Relaxed surfaces of Hg2SnSiAs4 (I-4)

Miller indices refer to the conventional cell with roughly a = 6.1 Å, c = 11.7 Å. A slab's termination, or an adsorbate's site, needn't be the most stable one. Unless it was free, the lattice is the bulk crystal's, which may come from another functional.

A (100) slab with Hg2 beyond the crystal's formula (16 As, 10 Hg, 4 Si and 4 Sn atoms), relaxed in r2SCAN+rVV10:
34
Lattice="5.9951 0 0 0 11.5198 0 0 0 29.2678" pbc="T T F"
Hg 3.104 2.771 8.164
As 5.079 4.338 8.476
As 1.176 1.239 8.687
Sn 3.295 11.229 9.682
Si 0.033 2.822 10.066
Hg 3.306 5.178 10.143
Hg 0.029 8.926 11.236
As 4.532 1.496 11.344
As 1.297 4.286 11.491
As 4.157 7.306 11.744
As 1.915 10.428 11.884
Hg 2.963 2.826 12.936
Sn 5.95 5.853 13.131
Hg 5.808 0.199 13.182
Si 2.958 8.778 13.21
As 1.582 7.383 14.532
As 4.552 4.214 14.637
As 4.441 9.974 14.631
As 1.415 1.623 14.736
Sn 3.043 0.093 16.137
Si 0.039 3.018 16.057
Hg 3.185 5.958 16.086
Hg 0.035 8.586 16.331
As 1.083 4.668 17.384
As 4.836 1.546 17.524
As 1.7 10.046 17.777
As 4.46 7.256 17.924
Hg 2.968 3.166 18.032
Hg 5.687 10.938 19.125
Si 2.964 8.581 19.202
Sn 5.698 5.469 19.586
As 1.822 6.999 20.581
As 3.913 10.098 20.792
Hg 5.889 8.531 21.103

A (100) slab with As4Hg6 beyond the crystal's formula (28 As, 18 Hg, 6 Si and 6 Sn atoms), relaxed in r2SCAN+rVV10:
58
Lattice="11.5198 0 0 0 11.9903 0 0 0 26.2703" pbc="T T F"
Hg 11.438 0.281 8.005
Hg 2.994 8.671 8.095
As 10.012 7.751 8.176
Hg 2.838 2.901 8.29
As 9.668 1.955 8.448
As 4.423 0.962 8.575
As 4.475 6.752 8.613
As 1.258 4.835 8.711
As 1.545 10.574 8.879
Hg 9.425 6.083 9.953
Sn 11.388 8.784 10.023
Sn 11.455 3.001 10.141
Si 2.822 5.952 10.142
Si 2.963 0.034 10.184
Hg 9.127 0.2 10.323
Hg 5.257 2.711 10.348
Hg 5.412 8.516 10.342
As 1.483 1.345 11.522
As 1.565 7.422 11.518
As 4.303 10.591 11.517
As 4.174 4.668 11.619
As 7.267 1.627 11.688
As 7.442 7.496 11.656
As 9.948 4.34 11.813
As 9.995 10.247 11.771
Hg 2.761 2.998 13.135
Si 8.493 2.998 13.135
Sn 5.863 6.031 13.131
Hg 11.498 6.087 13.105
Hg 2.929 8.993 13.135
Si 8.489 8.993 13.135
Sn 5.863 11.955 13.139
Hg 11.498 11.898 13.165
As 9.948 1.655 14.457
As 9.995 7.738 14.499
As 7.267 4.368 14.582
As 7.442 10.489 14.614
As 4.174 1.328 14.651
As 1.483 4.65 14.748
As 4.303 7.395 14.754
As 1.565 10.564 14.752
Hg 5.257 3.284 15.922
Hg 9.127 5.795 15.947
Hg 5.412 9.469 15.928
Si 2.822 0.043 16.129
Sn 11.455 2.994 16.13
Si 2.963 5.961 16.086
Sn 11.388 9.202 16.247
Hg 9.425 11.902 16.318
As 1.545 7.411 17.391
As 1.258 1.16 17.56
As 4.423 5.033 17.695
As 4.475 11.233 17.657
As 9.668 4.041 17.822
Hg 2.838 3.094 17.98
As 10.012 10.235 18.094
Hg 2.994 9.314 18.175
Hg 11.438 5.714 18.265

A (100) slab with As2 beyond the crystal's formula (34 As, 16 Hg, 8 Si and 8 Sn atoms), relaxed in r2SCAN+rVV10:
66
Lattice="11.5198 0 0 0 11.9903 0 0 0 29.2678" pbc="T T F"
Hg 0.065 0.093 8.193
As 9.749 1.758 8.496
As 3.515 1.826 8.708
As 2.025 3.838 8.837
As 1.858 10.452 8.824
As 3.366 7.411 9.235
Sn 0.028 8.723 9.907
Sn 11.449 2.864 10.221
Si 2.695 0.158 10.292
Hg 5.475 2.271 10.281
Si 3.053 5.383 10.343
Hg 9.222 0.086 10.424
Hg 5.421 8.275 10.531
As 1.902 7.299 11.281
As 4.433 10.806 11.29
As 9.75 4.522 11.41
As 4.612 4.395 11.728
As 7.562 7.415 11.655
As 1.329 1.314 11.8
As 7.389 1.517 11.829
As 10.154 10.103 11.804
Si 8.68 3.13 13.034
Hg 3.182 9.143 12.958
Hg 2.885 2.966 13.087
Si 8.594 8.934 13.141
Hg 11.224 5.696 13.162
Sn 5.948 6.061 13.228
Sn 5.781 11.954 13.235
Hg 11.344 11.854 13.372
As 9.896 1.708 14.488
As 10.004 7.594 14.542
As 7.436 4.434 14.591
As 7.34 10.329 14.592
As 1.58 4.659 14.676
As 4.244 7.394 14.726
As 1.676 10.554 14.676
As 4.136 1.29 14.78
Hg 5.584 3.133 15.896
Sn 0.021 3.033 16.033
Sn 0.188 8.927 16.04
Si 2.834 6.054 16.127
Hg 5.464 9.292 16.106
Hg 8.644 0.032 16.181
Si 2.92 11.858 16.234
Hg 8.942 5.845 16.31
As 1.629 1.481 17.438
As 7.089 1.683 17.468
As 4.394 4.885 17.463
As 10.372 10.592 17.54
As 1.802 7.573 17.613
As 3.99 10.466 17.858
As 10.193 4.182 17.978
As 7.662 7.689 17.986
Hg 11.181 6.712 18.737
Hg 3.462 2.912 18.843
Si 8.813 9.604 18.925
Sn 5.689 0.134 19.047
Hg 11.235 0.726 18.987
Si 8.455 2.84 18.976
Sn 5.788 6.265 19.361
As 9.126 7.577 20.033
As 7.618 4.536 20.444
As 7.785 11.15 20.431
As 9.275 1.171 20.559
As 3.989 1.24 20.771
Hg 5.825 2.905 21.075

A (100) slab with As2 beyond the crystal's formula (34 As, 16 Hg, 8 Si and 8 Sn atoms, net moment 1.7 μB), relaxed in r2SCAN+rVV10:
66
Lattice="11.5198 0 0 0 11.9903 0 0 0 29.2678" pbc="T T F"
Hg 0.052 0.089 8.191
As 9.742 1.76 8.482
As 3.526 1.816 8.687
As 2.029 3.822 8.812
As 1.855 10.453 8.81
As 3.367 7.414 9.242
Sn 0.064 8.77 9.993
Sn 11.45 2.86 10.208
Si 2.698 0.159 10.279
Hg 5.475 2.266 10.27
Si 3.063 5.368 10.312
Hg 9.212 0.101 10.42
Hg 5.426 8.272 10.536
As 1.914 7.279 11.29
As 4.442 10.809 11.277
As 9.755 4.518 11.404
As 4.614 4.391 11.712
As 7.569 7.418 11.659
As 1.319 1.302 11.78
As 7.384 1.518 11.829
As 10.141 10.138 11.832
Si 8.684 3.128 13.029
Hg 3.204 9.166 12.966
Hg 2.861 2.972 13.052
Hg 11.208 5.696 13.169
Sn 5.948 6.055 13.217
Si 8.587 8.937 13.153
Sn 5.775 11.959 13.234
Hg 11.358 11.885 13.417
As 9.87 1.705 14.508
As 7.438 4.435 14.581
As 10.004 7.6 14.552
As 7.332 10.338 14.597
As 1.572 4.65 14.671
As 4.244 7.388 14.716
As 1.679 10.553 14.687
As 4.111 1.293 14.76
Hg 5.598 3.103 15.851
Sn 0.015 3.028 16.034
Si 2.828 6.051 16.115
Sn 0.188 8.932 16.051
Hg 5.448 9.292 16.099
Hg 8.621 0.026 16.216
Si 2.924 11.86 16.239
Hg 8.964 5.821 16.301
As 1.624 1.479 17.439
As 4.381 4.85 17.436
As 7.079 1.696 17.488
As 1.809 7.57 17.609
As 10.374 10.597 17.556
As 3.995 10.47 17.864
As 10.202 4.179 17.991
As 7.674 7.709 17.978
Hg 11.186 6.716 18.731
Hg 3.452 2.897 18.848
Hg 11.235 0.732 18.998
Si 8.458 2.839 18.989
Si 8.823 9.619 18.956
Sn 5.69 0.138 19.059
Sn 5.824 6.218 19.275
As 9.127 7.574 20.026
As 7.615 4.535 20.458
As 7.789 11.166 20.456
As 9.286 1.181 20.581
As 3.982 1.237 20.786
Hg 5.812 2.908 21.077

A (100) slab (32 As, 16 Hg, 8 Si and 8 Sn atoms), relaxed in r2SCAN+rVV10:
64
Lattice="11.5198 0 0 0 11.9903 0 0 0 29.2678" pbc="T T F"
Hg 2.788 2.946 8.294
As 4.397 0.996 8.454
As 3.711 7.976 8.728
As 2.164 9.952 8.742
As 1.32 4.939 8.883
Sn 11.442 8.548 9.66
Si 3.105 11.77 10.049
Hg 5.197 2.772 10.168
Si 2.795 6.297 10.242
Hg 5.613 8.387 10.416
Sn 0.412 3.285 10.729
Hg 8.667 11.888 11.194
As 1.543 1.056 11.434
As 4.282 4.816 11.459
As 4.559 10.652 11.515
As 9.81 4.414 11.649
As 1.339 7.444 11.648
As 7.608 7.419 11.718
As 10.236 10.027 11.719
As 7.185 1.842 11.801
Hg 2.8 3.021 12.904
Hg 2.896 9.137 12.854
Si 8.694 3.039 13.201
Sn 5.895 6.045 13.166
Hg 11.307 6.016 13.173
Si 8.653 8.978 13.186
Hg 11.402 11.877 13.222
Sn 5.823 0.085 13.259
As 9.9 1.523 14.573
As 7.369 4.407 14.579
As 4.125 7.384 14.582
As 7.305 10.382 14.598
As 4.14 1.474 14.695
As 1.545 4.606 14.67
As 9.885 7.604 14.685
As 1.609 10.581 14.688
Sn 0.063 2.912 16.009
Hg 5.642 3.11 16.046
Si 2.893 6.01 16.082
Sn 0.135 8.942 16.102
Hg 5.548 8.972 16.095
Si 2.934 11.949 16.067
Hg 8.656 5.851 16.414
Hg 8.56 11.967 16.364
As 1.425 1.156 17.467
As 4.476 4.96 17.549
As 7.099 7.544 17.62
As 1.848 7.568 17.55
As 4.05 10.574 17.618
As 7.303 1.942 17.834
As 10.318 4.336 17.753
As 10.042 10.172 17.809
Hg 2.907 3.1 18.074
Sn 6.172 11.703 18.539
Hg 11.373 6.601 18.851
Si 8.555 8.691 19.026
Hg 10.956 0.225 19.1
Si 8.865 3.218 19.219
Sn 5.682 6.44 19.608
As 7.079 10.049 20.385
As 7.924 5.036 20.526
As 9.471 7.012 20.54
As 10.157 2.002 20.814
Hg 8.548 0.051 20.974

A (100) slab with As2 beyond the crystal's formula (34 As, 16 Hg, 8 Si and 8 Sn atoms, net moment 2 μB), relaxed in r2SCAN+rVV10:
66
Lattice="11.5198 0 0 0 11.9903 0 0 0 29.2678" pbc="T T F"
Hg 2.846 3.017 8.31
As 10.991 0.925 8.573
As 4.393 1.05 8.6
As 3.798 7.611 8.734
As 1.236 4.888 8.853
As 1.158 11.111 8.873
Si 2.905 0.156 10.23
Si 2.773 6.117 10.21
Hg 9.112 0.623 10.283
Sn 0.164 2.896 10.323
Hg 5.269 2.74 10.39
Hg 5.599 8.283 10.409
Sn 0.259 9.392 10.662
As 9.65 4.26 11.378
As 4.303 10.572 11.376
As 4.209 4.768 11.604
As 7.65 7.403 11.689
As 1.796 1.507 11.803
As 7.265 1.632 11.789
As 1.469 7.392 11.754
As 9.725 10.385 11.82
Hg 11.041 5.881 12.785
Hg 0.015 0.008 12.951
Si 8.673 3.009 13.131
Sn 5.922 6.05 13.129
Sn 5.764 11.884 13.121
Hg 3.014 9.154 13.182
Si 8.546 8.917 13.271
Hg 3.034 3.213 13.456
As 10.085 1.642 14.465
As 7.272 4.308 14.53
As 1.339 4.785 14.648
As 10.032 7.586 14.554
As 7.099 10.203 14.62
As 4.272 7.402 14.714
As 1.512 10.68 14.738
As 4.325 1.356 14.803
Hg 8.794 11.775 15.812
Si 2.786 6.071 15.997
Sn 0.004 3.104 16.147
Hg 8.774 5.834 16.086
Sn 0.162 8.938 16.138
Si 2.913 11.978 16.137
Hg 5.775 2.99 16.317
Hg 5.281 9.107 16.483
As 3.965 4.603 17.448
As 1.505 1.366 17.478
As 7.556 1.491 17.465
As 7.229 7.596 17.514
As 1.89 7.585 17.579
As 9.969 10.219 17.664
As 10.063 4.416 17.891
As 3.89 10.728 17.89
Sn 6.019 5.596 18.606
Sn 5.923 0.102 18.945
Hg 11.029 0.257 18.878
Hg 11.359 6.705 18.859
Hg 3.353 2.374 18.985
Si 8.665 2.842 19.037
Si 8.533 8.871 19.058
As 6.918 3.876 20.395
As 6.996 10.1 20.415
As 9.558 7.377 20.534
As 10.153 1.947 20.668
As 5.231 2.072 20.694
Hg 8.606 11.97 20.958

A (100) slab with As4Hg6Sn2 beyond the crystal's formula (28 As, 18 Hg, 6 Si and 8 Sn atoms), relaxed in r2SCAN+rVV10:
60
Lattice="11.5198 0 0 0 11.9903 0 0 0 26.2703" pbc="T T F"
Sn 5.126 4.903 7.316
Hg 0.082 0.363 8.039
As 7.526 4.271 7.994
Hg 2.825 2.953 8.234
Hg 3.114 8.793 8.219
As 4.351 0.958 8.494
As 9.769 1.993 8.466
As 1.293 4.903 8.807
As 4.591 6.958 8.994
As 1.511 10.529 9.003
Hg 5.819 2.908 9.699
Sn 11.223 8.527 9.76
Hg 8.33 5.382 10.102
Si 2.951 0.106 10.158
Sn 11.461 3.09 10.221
Si 2.865 5.918 10.299
Hg 9.168 0.238 10.35
Hg 5.585 8.856 10.779
As 1.535 1.426 11.549
As 4.333 4.455 11.458
As 1.497 7.436 11.464
As 7.299 1.71 11.627
As 10.058 10.141 11.61
As 4.173 10.751 11.687
As 7.478 7.453 11.765
As 9.999 4.473 11.927
Hg 0.082 11.769 12.986
Hg 2.956 2.998 13.135
Si 8.601 2.998 13.135
Sn 5.84 5.829 13.115
Hg 2.695 8.993 13.135
Si 8.671 8.993 13.135
Sn 5.84 0.166 13.156
Hg 0.082 6.216 13.284
As 9.999 1.522 14.343
As 7.478 10.533 14.505
As 7.299 4.285 14.643
As 4.173 7.235 14.583
As 1.535 4.569 14.721
As 10.058 7.844 14.661
As 4.333 1.54 14.812
As 1.497 10.549 14.807
Hg 5.585 9.13 15.492
Hg 9.168 5.757 15.92
Si 2.865 0.077 15.971
Sn 11.461 2.905 16.05
Si 2.951 5.889 16.112
Hg 8.33 0.613 16.168
Sn 11.223 9.459 16.51
Hg 5.819 3.087 16.571
As 1.511 7.456 17.267
As 4.591 11.028 17.276
As 1.293 1.092 17.463
As 9.769 4.002 17.805
As 4.351 5.037 17.776
Hg 2.825 3.042 18.036
Hg 3.114 9.193 18.051
Hg 0.082 5.633 18.231
As 7.526 1.724 18.276
Sn 5.126 1.092 18.954

A (100) slab with As2Hg2 beyond the crystal's formula (14 As, 8 Hg, 3 Si and 3 Sn atoms), relaxed in r2SCAN+rVV10:
28
Lattice="5.9951 0 0 0 11.5198 0 0 0 26.2703" pbc="T T F"
Hg 5.927 0.207 8.145
As 4.174 9.94 8.335
As 4.745 3.926 8.55
As 1.709 1.89 8.772
Sn 3.096 0.061 10.111
Si 0.025 2.874 10.182
Hg 3.389 5.172 10.248
Hg 5.707 9.11 10.255
As 4.684 1.504 11.616
As 1.334 4.286 11.579
As 4.335 7.273 11.669
As 1.707 9.947 11.708
Hg 2.998 2.877 13.135
Sn 0 5.894 13.135
Si 2.998 8.542 13.135
Hg 0 11.343 13.135
As 1.66 7.273 14.601
As 4.288 9.947 14.562
As 1.312 1.504 14.655
As 4.661 4.286 14.691
Hg 2.606 5.172 16.022
Hg 0.288 9.11 16.015
Si 5.97 2.874 16.088
Sn 2.9 0.061 16.159
As 4.286 1.89 17.498
As 1.25 3.926 17.72
As 1.822 9.94 17.936
Hg 0.068 0.207 18.125

A (100) slab with As2Hg2 beyond the crystal's formula (14 As, 8 Hg, 3 Si and 3 Sn atoms), relaxed in r2SCAN+rVV10:
28
Lattice="5.9951 0 0 0 11.5198 0 0 0 26.2703" pbc="T T F"
Hg 5.93 0.21 8.142
As 4.173 9.947 8.343
As 4.686 3.849 8.55
As 1.718 1.887 8.777
Sn 3.107 0.069 10.129
Si 0.03 2.876 10.183
Hg 3.425 5.209 10.241
Hg 5.722 9.117 10.249
As 4.694 1.516 11.632
As 1.349 4.301 11.559
As 4.354 7.277 11.672
As 1.716 9.945 11.712
Hg 2.998 2.899 13.135
Sn 0 5.871 13.135
Si 2.998 8.528 13.135
Hg 0 11.332 13.135
As 1.301 1.516 14.638
As 1.641 7.277 14.599
As 4.279 9.945 14.558
As 4.646 4.301 14.712
Hg 2.57 5.209 16.029
Hg 0.273 9.117 16.021
Sn 2.888 0.069 16.142
Si 5.965 2.876 16.087
As 4.278 1.887 17.493
As 1.309 3.849 17.72
As 1.823 9.947 17.927
Hg 0.065 0.21 18.128

A (100) slab with As2Hg2 beyond the crystal's formula (14 As, 8 Hg, 3 Si and 3 Sn atoms, net moment 2 μB), relaxed in r2SCAN+rVV10:
28
Lattice="5.9951 0 0 0 11.5198 0 0 0 26.2703" pbc="T T F"
Hg 5.916 0.142 8.167
As 4.154 9.896 8.353
As 4.877 4.104 8.54
As 1.677 1.847 8.755
Sn 3.068 0.037 10.108
Si 0.034 2.87 10.173
Hg 3.338 5.14 10.24
Hg 5.701 9.099 10.291
As 4.658 1.518 11.578
As 1.321 4.277 11.583
As 4.315 7.256 11.67
As 1.694 9.961 11.736
Hg 2.998 2.879 13.135
Sn 0 5.91 13.135
Si 2.998 8.542 13.135
Hg 0 11.417 13.135
As 4.301 9.961 14.534
As 1.68 7.256 14.6
As 1.337 1.518 14.692
As 4.675 4.277 14.687
Hg 2.657 5.14 16.03
Hg 0.294 9.099 15.979
Si 5.961 2.87 16.097
Sn 2.928 0.037 16.163
As 4.318 1.847 17.516
As 1.118 4.104 17.73
As 1.841 9.896 17.917
Hg 0.08 0.142 18.103

A (305) slab (28 As, 14 Hg, 7 Si and 7 Sn atoms), relaxed in r2SCAN+rVV10 with the first 21 atoms held:
56
Lattice="5.9951 0 0 -2.9976 22.8741 0 0 0 24.5073" pbc="T T F"
Sn 2.998 10.666 10.537
As 1.381 12.725 10.506
As 1.625 8.448 10.752
Si 2.998 6.527 10.914
As 1.617 4.611 11.07
As 1.373 0.323 11.329
Hg 2.998 2.387 11.291
Hg 0 21.121 11.669
Sn 0 16.982 12.046
As -1.617 19.041 12.015
As -1.373 14.763 12.262
Si 0 12.842 12.424
As -1.381 10.927 12.579
As 4.37 6.638 12.838
Hg 0 8.702 12.801
Hg 0 4.563 13.179
As 4.378 2.482 13.525
Sn 0 0.423 13.556
As 1.625 21.078 13.772
Si 2.998 19.157 13.933
As 1.617 17.242 14.089
As -1.924 22.856 7.374
As -1.506 18.589 7.458
As -1.658 14.974 7.715
Hg 2.958 1.534 8.036
Sn -0.397 20.827 8.106
As 4.122 10.558 8.193
Si -0.49 16.749 8.438
Sn 0.358 4.695 8.67
Hg -0.589 12.729 8.683
As 4.158 6.262 8.889
Hg -0.529 8.536 9.109
As 4.882 2.395 9.372
Si 5.923 0.298 9.454
As 1.67 21.148 9.605
Hg 3.023 18.859 9.74
As 1.365 16.817 9.823
Hg 3.109 14.673 10.083
As 1.357 13.066 14.355
Hg 3.186 15.093 14.487
Hg 3.045 11.06 14.708
As 1.555 8.842 14.977
Sn 3.053 6.663 15.084
As 1.798 4.433 15.361
Hg -0.267 20.657 15.398
Si 3.142 2.476 15.518
Hg -0.499 17.077 15.763
As 1.187 0.923 15.931
Sn -0.506 12.94 16.146
As -2.145 19.195 16.129
Si -0.268 8.825 16.325
Hg -0.399 4.64 16.852
As -1.707 15.052 16.919
As 4.513 10.683 17.027
As 5.076 2.095 17.06
As 4.581 7.014 17.229
